Relaxed structures: P63/mmc V2AlC(0001) on Pm-3m Cu3Au(111)

13 cells of V2AlC(0001) on 4 of Cu3Au(111), with [2-750] along [10-1]; the film is strained by +1.5% and +1.5% in the plane and −0.9% along its normal. The learned potential PET-MAD placed the film on the substrate, for up to three pairs of terminations. DFT then relaxed up to 6 Å on each side of the interface, with the rest of the substrate held and the rest of the film rigid, and the same atoms of each slab alone.

The interface (26 Al, 24 Au, 26 C, 72 Cu and 52 V atoms), relaxed in r2SCAN+rVV10:
200
Lattice="10.5386 0 0 -5.2693 9.1267 0 0 0 38.4" pbc="T T F"
Au 2.637 1.525 7.269
Au 7.906 1.525 7.269
Au 0.002 6.088 7.269
Au 5.271 6.088 7.269
Cu 0.002 1.471 7.384
Cu 5.271 1.471 7.384
Cu -1.36 3.833 7.384
Cu 1.362 3.831 7.385
Cu 3.909 3.833 7.384
Cu 6.631 3.831 7.385
Cu -2.633 6.034 7.384
Cu 2.636 6.034 7.384
Cu -3.995 8.397 7.384
Cu -1.273 8.395 7.385
Cu 1.275 8.397 7.384
Cu 3.997 8.395 7.385
Cu 1.331 0.769 9.468
Cu 3.94 0.771 9.47
Cu 6.6 0.769 9.468
Cu 9.209 0.771 9.47
Au 0.002 3.044 9.485
Cu 2.636 3.032 9.467
Au 5.271 3.044 9.485
Cu 7.905 3.032 9.467
Cu -1.304 5.333 9.468
Cu 1.305 5.335 9.47
Cu 3.965 5.333 9.468
Cu 6.575 5.335 9.47
Au -2.633 7.608 9.485
Cu 0.001 7.595 9.467
Au 2.637 7.608 9.485
Cu 5.27 7.595 9.467
Au 0.001 0.002 11.603
Cu 2.635 0.004 11.606
Au 5.27 0.002 11.603
Cu 7.904 0.004 11.606
Cu 1.32 2.282 11.607
Cu 3.948 2.281 11.605
Cu 6.589 2.282 11.607
Cu 9.218 2.281 11.605
Au -2.634 4.565 11.603
Cu 0 4.567 11.606
Au 2.635 4.565 11.603
Cu 5.269 4.567 11.606
Cu -1.315 6.845 11.607
Cu 1.314 6.845 11.605
Cu 3.954 6.845 11.607
Cu 6.583 6.845 11.605
Au 7.919 1.524 13.747
Cu 3.96 3.773 13.738
Au -0.041 6.109 13.735
Cu 2.613 6.081 13.71
Au 5.255 6.063 13.734
Cu 1.29 8.382 13.719
Cu 3.967 8.378 13.705
Au 2.632 1.524 13.763
Cu 5.265 1.515 13.757
Cu 0.012 1.551 13.755
Cu -1.32 3.813 13.756
Cu 1.309 3.815 13.755
Cu 6.576 3.782 13.759
Cu -2.664 6.096 13.761
Cu -3.951 8.369 13.755
Cu -1.35 8.373 13.77
Cu 3.86 5.242 15.826
Cu 1.23 5.401 15.835
Au 2.634 7.637 15.786
Cu 5.261 7.585 15.813
Cu 1.325 0.781 15.929
Cu 3.92 0.761 15.947
Cu 6.617 0.774 15.877
Cu 9.304 0.768 15.887
Cu 2.601 3.044 15.927
Au 5.251 3.001 15.945
Cu 7.913 3.035 15.903
Au -0.011 3.091 15.944
Cu 6.546 5.277 15.886
Cu -1.385 5.351 15.903
Cu -0.038 7.671 15.916
Au -2.679 7.604 15.971
Cu 3.953 6.686 17.822
Cu 8.12 0.049 17.974
Au 2.315 4.651 18.01
Cu 1.392 7.109 17.984
Au -5.115 8.89 18.04
Au 5.362 0.185 18.077
Cu -1.237 2.24 18.135
Cu 1.234 2.206 18.123
Cu 3.748 2.327 18.133
Cu 6.71 2.28 18.096
Cu 5.02 4.446 18.105
Au 7.837 4.516 18.084
Cu -0.183 4.768 18.092
Cu 6.46 6.583 18.057
Cu -1.275 6.959 18.127
Cu -2.544 9.117 18.164
V 4.035 7.086 20.237
V 7.194 0.044 20.265
V 10.07 0.801 20.287
V 2.4 1.435 20.283
V 5.222 2.144 20.27
V 8.075 2.847 20.306
V 0.367 3.514 20.273
V 3.284 4.188 20.288
V 6.088 4.949 20.291
V -1.651 5.649 20.311
V 1.134 6.285 20.262
V -3.647 7.79 20.264
V -0.901 8.431 20.299
C 1.165 0.279 21.342
C 2.006 3.08 21.343
C 2.818 5.881 21.28
C 5.642 6.598 21.315
C 0.764 7.954 21.319
C 3.594 8.704 21.305
C 4.02 0.963 21.353
C 6.853 1.671 21.352
C -0.851 2.392 21.396
C 4.87 3.776 21.381
C 7.675 4.477 21.395
C -0.04 5.155 21.375
C -2.076 7.272 21.391
V 1.616 4.717 22.45
V 4.427 5.429 22.45
V 2.403 7.51 22.431
V 5.222 8.225 22.442
V 5.643 0.479 22.454
V 8.473 1.184 22.466
V 0.79 1.907 22.47
V 3.628 2.6 22.473
V 6.454 3.294 22.477
V -1.237 4.009 22.484
V -3.292 6.129 22.472
V -0.429 6.814 22.475
V -2.477 8.928 22.473
Al 7.262 0.029 24.608
Al 10.1 0.731 24.608
Al 2.398 1.433 24.608
Al 5.236 2.135 24.608
Al 8.073 2.837 24.608
Al 0.372 3.54 24.608
Al 3.209 4.242 24.608
Al 6.046 4.944 24.608
Al -1.655 5.646 24.608
Al 1.182 6.348 24.608
Al 4.02 7.05 24.608
Al -3.682 7.752 24.608
Al -0.844 8.454 24.608
V 5.64 0.499 26.744
V 8.478 1.201 26.744
V 0.776 1.903 26.744
V 3.614 2.605 26.744
V 6.451 3.307 26.744
V -1.25 4.009 26.744
V 1.587 4.711 26.744
V 4.424 5.413 26.744
V -3.277 6.115 26.744
V -0.44 6.817 26.744
V 2.398 7.519 26.744
V 5.235 8.221 26.744
V -2.466 8.923 26.744
C 1.182 0.266 27.856
C 4.019 0.968 27.856
C 6.856 1.67 27.856
C -0.845 2.372 27.856
C 1.992 3.074 27.856
C 4.83 3.776 27.856
C 7.667 4.478 27.856
C -0.034 5.18 27.856
C 2.803 5.882 27.856
C 5.64 6.584 27.856
C -2.061 7.286 27.856
C 0.776 7.988 27.856
C 3.614 8.69 27.856
V 7.263 0.029 28.962
V 10.101 0.732 28.962
V 2.399 1.433 28.962
V 5.236 2.136 28.962
V 8.074 2.838 28.962
V 0.373 3.54 28.962
V 3.21 4.242 28.962
V 6.047 4.944 28.962
V -1.654 5.646 28.962
V 1.183 6.348 28.962
V 4.02 7.05 28.962
V -3.681 7.752 28.962
V -0.843 8.454 28.962
Al 5.646 0.5 31.153
Al 8.483 1.202 31.153
Al 0.782 1.904 31.153
Al 3.619 2.606 31.153
Al 6.457 3.308 31.153
Al -1.245 4.011 31.153
Al 1.593 4.713 31.153
Al 4.43 5.415 31.153
Al -3.271 6.117 31.153
Al -0.434 6.819 31.153
Al 2.403 7.521 31.153
Al 5.241 8.223 31.153
Al -2.461 8.925 31.153

The strained slab of P63/mmc V2AlC(0001) alone (26 Al, 26 C and 52 V atoms), relaxed in r2SCAN+rVV10:
104
Lattice="10.5386 0 0 -5.2693 9.1267 0 0 0 24" pbc="T T F"
V 7.249 0.025 6.57
V 10.087 0.727 6.57
V 2.385 1.429 6.57
V 5.223 2.131 6.57
V 8.06 2.834 6.57
V 0.359 3.536 6.57
V 3.196 4.238 6.57
V 6.033 4.94 6.57
V -1.668 5.642 6.57
V 1.169 6.344 6.57
V 4.007 7.046 6.57
V -3.695 7.748 6.57
V -0.857 8.45 6.57
C 1.174 0.258 7.585
C 4.011 0.96 7.585
C 6.848 1.662 7.585
C -0.853 2.364 7.585
C 1.984 3.066 7.585
C 4.822 3.768 7.585
C 7.659 4.47 7.585
C -0.042 5.172 7.585
C 2.795 5.874 7.585
C 5.632 6.576 7.585
C -2.069 7.278 7.585
C 0.768 7.98 7.585
C 3.606 8.682 7.585
V 5.637 0.489 8.723
V 8.475 1.191 8.723
V 0.773 1.893 8.723
V 3.61 2.595 8.723
V 6.448 3.297 8.723
V -1.253 3.999 8.723
V 1.584 4.702 8.723
V 4.421 5.404 8.723
V -3.28 6.106 8.723
V -0.443 6.808 8.723
V 2.394 7.51 8.723
V 5.232 8.212 8.723
V -2.469 8.914 8.723
Al 7.254 0.022 10.874
Al 10.091 0.725 10.874
Al 2.39 1.427 10.874
Al 5.227 2.129 10.874
Al 8.065 2.831 10.874
Al 0.363 3.533 10.874
Al 3.201 4.235 10.874
Al 6.038 4.937 10.874
Al -1.663 5.639 10.874
Al 1.174 6.341 10.874
Al 4.011 7.043 10.874
Al -3.69 7.745 10.874
Al -0.853 8.447 10.874
V 5.632 0.492 13.01
V 8.47 1.194 13.01
V 0.768 1.896 13.01
V 3.605 2.598 13.01
V 6.443 3.3 13.01
V -1.258 4.002 13.01
V 1.579 4.704 13.01
V 4.416 5.406 13.01
V -3.285 6.108 13.01
V -0.448 6.81 13.01
V 2.389 7.513 13.01
V 5.227 8.214 13.01
V -2.474 8.917 13.01
C 1.174 0.259 14.122
C 4.011 0.961 14.122
C 6.848 1.663 14.122
C -0.853 2.365 14.122
C 1.984 3.067 14.122
C 4.822 3.769 14.122
C 7.659 4.471 14.122
C -0.042 5.173 14.122
C 2.795 5.875 14.122
C 5.632 6.577 14.122
C -2.069 7.279 14.122
C 0.768 7.981 14.122
C 3.606 8.683 14.122
V 7.255 0.023 15.228
V 10.092 0.725 15.228
V 2.391 1.427 15.228
V 5.228 2.129 15.228
V 8.066 2.831 15.228
V 0.364 3.533 15.228
V 3.202 4.235 15.228
V 6.039 4.937 15.228
V -1.662 5.639 15.228
V 1.175 6.341 15.228
V 4.012 7.043 15.228
V -3.689 7.745 15.228
V -0.852 8.447 15.228
Al 5.638 0.493 17.419
Al 8.475 1.196 17.419
Al 0.774 1.897 17.419
Al 3.611 2.6 17.419
Al 6.449 3.302 17.419
Al -1.253 4.004 17.419
Al 1.585 4.706 17.419
Al 4.422 5.408 17.419
Al -3.279 6.11 17.419
Al -0.442 6.812 17.419
Al 2.395 7.514 17.419
Al 5.233 8.216 17.419
Al -2.469 8.918 17.419

The interface (26 Al, 24 Au, 26 C, 72 Cu and 52 V atoms), relaxed in r2SCAN+rVV10:
200
Lattice="10.5386 0 0 -5.2693 9.1267 0 0 0 38.4" pbc="T T F"
Au 2.637 1.525 7.355
Au 7.906 1.525 7.355
Au 0.002 6.088 7.355
Au 5.271 6.088 7.355
Cu 0.002 1.471 7.47
Cu 5.271 1.471 7.47
Cu -1.36 3.833 7.47
Cu 1.362 3.831 7.471
Cu 3.909 3.833 7.47
Cu 6.631 3.831 7.471
Cu -2.633 6.034 7.47
Cu 2.636 6.034 7.47
Cu -3.995 8.397 7.47
Cu -1.273 8.395 7.471
Cu 1.275 8.397 7.47
Cu 3.997 8.395 7.471
Cu 1.331 0.769 9.554
Cu 3.94 0.771 9.556
Cu 6.6 0.769 9.554
Cu 9.209 0.771 9.556
Au 0.002 3.044 9.571
Cu 2.636 3.032 9.553
Au 5.271 3.044 9.571
Cu 7.905 3.032 9.553
Cu -1.304 5.333 9.554
Cu 1.305 5.335 9.556
Cu 3.965 5.333 9.554
Cu 6.575 5.335 9.556
Au -2.633 7.608 9.571
Cu 0.001 7.595 9.553
Au 2.637 7.608 9.571
Cu 5.27 7.595 9.553
Au 0.001 0.002 11.69
Cu 2.635 0.004 11.692
Au 5.27 0.002 11.69
Cu 7.904 0.004 11.692
Cu 1.32 2.282 11.693
Cu 3.948 2.281 11.691
Cu 6.589 2.282 11.693
Cu 9.218 2.281 11.691
Au -2.634 4.565 11.69
Cu 0 4.567 11.692
Au 2.635 4.565 11.69
Cu 5.269 4.567 11.692
Cu -1.315 6.845 11.693
Cu 1.314 6.845 11.691
Cu 3.954 6.845 11.693
Cu 6.583 6.845 11.691
Cu -0.011 1.501 13.79
Au 2.625 1.51 13.833
Cu 5.25 1.529 13.849
Au 7.883 1.534 13.826
Cu -1.34 3.822 13.793
Cu 1.328 3.817 13.791
Cu 3.936 3.814 13.841
Cu 6.551 3.812 13.832
Cu -2.638 6.083 13.843
Au 0.015 6.098 13.832
Cu 2.644 6.109 13.844
Cu -3.946 8.344 13.844
Cu 1.317 8.38 13.848
Cu 3.949 8.369 13.839
Au 5.263 6.087 13.861
Cu -1.319 8.364 13.851
Cu 9.188 0.787 15.929
Au -0.005 3.038 15.854
Cu 7.858 3.144 15.931
Cu -1.275 5.341 15.942
Cu 1.255 0.692 15.956
Cu 3.919 0.737 15.996
Cu 6.545 0.811 15.988
Cu 2.614 3.022 15.951
Au 5.223 3.07 16.017
Cu 1.392 5.316 15.962
Cu 6.57 5.339 16.031
Au -2.634 7.574 16.026
Cu 0.025 7.631 15.991
Au 2.642 7.64 16.026
Cu 5.255 7.607 16.036
Cu 3.947 5.34 16.052
Cu 9.129 2.382 17.94
Cu 1.268 2.167 17.974
Cu 0.108 4.519 17.979
Cu 7.779 0.156 18.147
Cu 3.886 2.156 18.148
Au 5.256 0.025 18.208
Au 10.309 0.054 18.202
Cu 6.602 2.439 18.161
Au 2.689 4.383 18.228
Au -2.505 4.74 18.183
Cu 1.372 6.758 18.175
Cu -1.135 6.861 18.153
Cu 6.488 6.941 18.248
Cu -2.748 9.086 18.179
Cu 5.365 4.638 18.262
Cu 3.893 6.769 18.273
Al 3.671 0.621 20.314
Al 6.504 1.192 20.309
Al 9.374 1.869 20.301
Al 1.651 2.801 20.302
Al 4.439 3.403 20.309
Al -0.538 4.811 20.298
Al 5.267 6.158 20.339
Al -2.488 6.86 20.301
Al 0.339 7.582 20.317
Al 3.313 8.258 20.313
Al 7.164 3.932 20.357
Al 2.389 5.639 20.361
Al -4.294 8.969 20.357
V 9.749 0.313 22.444
V 2.034 1.048 22.439
V 4.865 1.738 22.439
V 7.705 2.412 22.435
V -0.008 3.14 22.409
V 2.837 3.861 22.447
V -2.056 5.231 22.44
V 0.791 5.945 22.439
V -1.229 8.05 22.439
V 1.627 8.74 22.437
V 5.657 4.538 22.459
V 3.659 6.651 22.461
V -4.056 7.335 22.457
C 5.266 0.093 23.534
C 8.11 0.785 23.539
C 0.406 1.508 23.533
C 3.242 2.212 23.541
C 6.08 2.898 23.546
C -1.628 3.597 23.531
C 1.201 4.31 23.534
C -0.83 6.41 23.538
C 2.017 7.112 23.546
C -2.843 8.525 23.544
C 4.045 5.014 23.564
C 6.881 5.705 23.56
C 4.866 7.818 23.563
V 9.321 1.969 24.648
V -0.42 4.772 24.649
V 3.643 0.571 24.655
V 6.482 1.261 24.655
V 1.609 2.678 24.651
V 4.45 3.371 24.663
V 7.291 4.065 24.659
V 2.413 5.48 24.659
V 5.261 6.181 24.668
V -2.441 6.883 24.66
V 0.391 7.586 24.655
V 3.234 8.288 24.661
V -4.46 8.999 24.66
Al 9.719 0.329 26.787
Al 2.018 1.031 26.787
Al 4.855 1.733 26.787
Al 7.692 2.435 26.787
Al -0.009 3.137 26.787
Al 2.828 3.839 26.787
Al 5.666 4.541 26.787
Al -2.035 5.243 26.787
Al 0.802 5.945 26.787
Al 3.639 6.647 26.787
Al -4.062 7.349 26.787
Al -1.225 8.052 26.787
Al 1.612 8.754 26.787
V 3.64 0.563 28.931
V 6.478 1.265 28.931
V 9.315 1.967 28.931
V 1.614 2.669 28.931
V 4.451 3.372 28.931
V 7.288 4.074 28.931
V -0.413 4.776 28.931
V 2.424 5.478 28.931
V 5.262 6.18 28.931
V -2.44 6.882 28.931
V 0.398 7.584 28.931
V 3.235 8.286 28.931
V -4.466 8.988 28.931
C 5.259 0.095 30.043
C 8.097 0.797 30.043
C 0.395 1.499 30.043
C 3.233 2.201 30.043
C 6.07 2.904 30.043
C -1.631 3.606 30.043
C 1.206 4.308 30.043
C 4.043 5.01 30.043
C 6.881 5.712 30.043
C -0.821 6.414 30.043
C 2.017 7.116 30.043
C 4.854 7.818 30.043
C -2.847 8.52 30.043
V 9.716 0.328 31.08
V 2.015 1.03 31.08
V 4.852 1.732 31.08
V 7.69 2.434 31.08
V -0.012 3.136 31.08
V 2.826 3.838 31.08
V 5.663 4.54 31.08
V -2.038 5.243 31.08
V 0.799 5.945 31.08
V 3.636 6.647 31.08
V -4.065 7.349 31.08
V -1.227 8.051 31.08
V 1.61 8.753 31.08

The strained slab of P63/mmc V2AlC(0001) alone (26 Al, 26 C and 52 V atoms), relaxed in r2SCAN+rVV10:
104
Lattice="10.5386 0 0 -5.2693 9.1267 0 0 0 24" pbc="T T F"
Al 3.648 0.57 6.657
Al 6.486 1.272 6.657
Al 9.323 1.974 6.657
Al 1.622 2.676 6.657
Al 4.459 3.378 6.657
Al 7.296 4.08 6.657
Al -0.405 4.782 6.657
Al 2.432 5.484 6.657
Al 5.269 6.186 6.657
Al -2.432 6.888 6.657
Al 0.406 7.59 6.657
Al 3.243 8.292 6.657
Al -4.458 8.995 6.657
V 9.724 0.336 8.781
V 2.023 1.038 8.781
V 4.86 1.741 8.781
V 7.698 2.443 8.781
V -0.004 3.145 8.781
V 2.834 3.847 8.781
V 5.671 4.549 8.781
V -2.03 5.251 8.781
V 0.807 5.953 8.781
V 3.644 6.655 8.781
V -4.057 7.357 8.781
V -1.22 8.059 8.781
V 1.618 8.761 8.781
C 5.266 0.101 9.891
C 8.103 0.803 9.891
C 0.402 1.505 9.891
C 3.239 2.207 9.891
C 6.076 2.909 9.891
C -1.625 3.611 9.891
C 1.212 4.313 9.891
C 4.05 5.015 9.891
C 6.887 5.718 9.891
C -0.814 6.42 9.891
C 2.023 7.122 9.891
C 4.86 7.824 9.891
C -2.841 8.526 9.891
V 3.645 0.57 10.999
V 6.482 1.272 10.999
V 9.319 1.974 10.999
V 1.618 2.676 10.999
V 4.455 3.378 10.999
V 7.293 4.08 10.999
V -0.408 4.782 10.999
V 2.429 5.484 10.999
V 5.266 6.186 10.999
V -2.435 6.888 10.999
V 0.402 7.59 10.999
V 3.239 8.292 10.999
V -4.462 8.994 10.999
Al 9.722 0.335 13.125
Al 2.021 1.037 13.125
Al 4.858 1.739 13.125
Al 7.696 2.441 13.125
Al -0.006 3.143 13.125
Al 2.832 3.845 13.125
Al 5.669 4.547 13.125
Al -2.032 5.249 13.125
Al 0.805 5.952 13.125
Al 3.642 6.654 13.125
Al -4.059 7.356 13.125
Al -1.222 8.058 13.125
Al 1.616 8.76 13.125
V 3.644 0.569 15.268
V 6.481 1.271 15.268
V 9.318 1.974 15.268
V 1.617 2.675 15.268
V 4.454 3.378 15.268
V 7.292 4.08 15.268
V -0.41 4.782 15.268
V 2.428 5.484 15.268
V 5.265 6.186 15.268
V -2.436 6.888 15.268
V 0.401 7.59 15.268
V 3.238 8.292 15.268
V -4.463 8.994 15.268
C 5.263 0.101 16.381
C 8.1 0.803 16.381
C 0.399 1.506 16.381
C 3.236 2.208 16.381
C 6.073 2.91 16.381
C -1.628 3.612 16.381
C 1.209 4.314 16.381
C 4.047 5.016 16.381
C 6.884 5.718 16.381
C -0.817 6.42 16.381
C 2.02 7.122 16.381
C 4.857 7.824 16.381
C -2.844 8.526 16.381
V 9.72 0.334 17.417
V 2.018 1.036 17.417
V 4.856 1.738 17.417
V 7.693 2.441 17.417
V -0.008 3.143 17.417
V 2.829 3.845 17.417
V 5.666 4.547 17.417
V -2.035 5.249 17.417
V 0.802 5.951 17.417
V 3.64 6.653 17.417
V -4.062 7.355 17.417
V -1.224 8.057 17.417
V 1.613 8.759 17.417
